Relaxed structures: Fm-3m HfO2(111) on P42/mnm MgF2(100)

5 cells of HfO2(111) on 4 of MgF2(100), with [1-21] along [001]; the film is strained by +3.0% and −1.9% in the plane and −0.4% along its normal. The learned potential PET-MAD placed the film on the substrate, for up to three pairs of terminations. DFT then relaxed up to 6 Å on each side of the interface, with the rest of the substrate held and the rest of the film rigid, and the same atoms of each slab alone.

The strained slab of Fm-3m HfO2(111) alone (35 Hf and 70 O atoms), relaxed in r2SCAN+rVV10:
105
Lattice="-6.0533 0 0 -3.0267 -9.1727 0 0 0 32" pbc="T T F"
O -5.824 -8.707 6.546
O -2.797 -6.872 6.546
O -5.824 -5.037 6.546
O -2.797 -3.203 6.546
O -5.824 -1.368 6.546
Hf -7.781 -8.706 7.333
Hf -4.755 -6.871 7.333
Hf -1.728 -5.037 7.333
Hf -4.755 -3.202 7.333
Hf -1.728 -1.368 7.333
O -3.798 -8.706 8.058
O -6.825 -6.872 8.058
O -3.798 -5.037 8.058
O -6.825 -3.203 8.058
O -3.798 -1.368 8.058
O -7.752 -8.705 9.457
O -4.725 -6.871 9.457
O -1.698 -5.036 9.457
O -4.725 -3.202 9.457
O -1.698 -1.367 9.457
Hf -3.727 -8.706 10.19
Hf -6.754 -6.871 10.19
Hf -3.727 -5.037 10.19
Hf -6.754 -3.202 10.19
Hf -3.727 -1.368 10.19
O -5.748 -8.705 10.915
O -2.721 -6.871 10.915
O -5.748 -5.036 10.915
O -2.721 -3.202 10.915
O -5.748 -1.367 10.915
O -3.656 -8.704 12.382
O -6.683 -6.87 12.382
O -3.656 -5.035 12.382
O -6.683 -3.201 12.382
O -3.656 -1.366 12.382
Hf -5.688 -8.703 13.103
Hf -2.661 -6.869 13.103
Hf -5.688 -5.034 13.103
Hf -2.661 -3.2 13.103
Hf -5.688 -1.365 13.103
O -7.721 -8.704 13.825
O -4.694 -6.87 13.825
O -1.667 -5.035 13.825
O -4.694 -3.201 13.825
O -1.667 -1.366 13.825
O -5.674 -8.704 15.278
O -2.647 -6.87 15.278
O -5.674 -5.035 15.278
O -2.647 -3.201 15.278
O -5.674 -1.366 15.278
Hf -7.706 -8.703 16
Hf -4.679 -6.869 16
Hf -7.706 -5.034 16
Hf -4.679 -3.2 16
Hf -1.652 -1.365 16
O -3.685 -8.704 16.722
O -6.712 -6.87 16.722
O -3.685 -5.035 16.722
O -6.712 -3.201 16.722
O -3.685 -1.366 16.722
O -7.692 -8.704 18.175
O -4.665 -6.87 18.175
O -7.692 -5.035 18.175
O -4.665 -3.201 18.175
O -1.638 -1.366 18.175
Hf -3.67 -8.703 18.897
Hf -6.697 -6.869 18.897
Hf -3.67 -5.034 18.897
Hf -6.697 -3.2 18.897
Hf -3.67 -1.365 18.897
O -5.703 -8.704 19.619
O -2.676 -6.87 19.619
O -5.703 -5.035 19.619
O -2.676 -3.201 19.619
O -5.703 -1.366 19.619
O -3.611 -8.705 21.083
O -6.638 -6.87 21.083
O -3.611 -5.036 21.083
O -6.638 -3.201 21.083
O -3.611 -1.367 21.083
Hf -5.631 -8.704 21.806
Hf -2.605 -6.87 21.806
Hf -5.631 -5.035 21.806
Hf -2.605 -3.201 21.806
Hf -5.631 -1.366 21.806
O -7.662 -8.705 22.542
O -4.635 -6.87 22.542
O -7.662 -5.035 22.542
O -4.635 -3.201 22.542
O -1.608 -1.366 22.542
O -5.563 -8.708 23.94
O -2.537 -6.874 23.94
O -5.563 -5.039 23.94
O -2.537 -3.205 23.94
O -5.563 -1.37 23.94
Hf -7.642 -8.713 24.666
Hf -4.616 -6.878 24.666
Hf -7.642 -5.044 24.666
Hf -4.616 -3.209 24.666
Hf -1.589 -1.375 24.666
O -3.538 -8.706 25.461
O -6.564 -6.871 25.461
O -3.538 -5.037 25.461
O -6.564 -3.202 25.461
O -3.538 -1.367 25.461
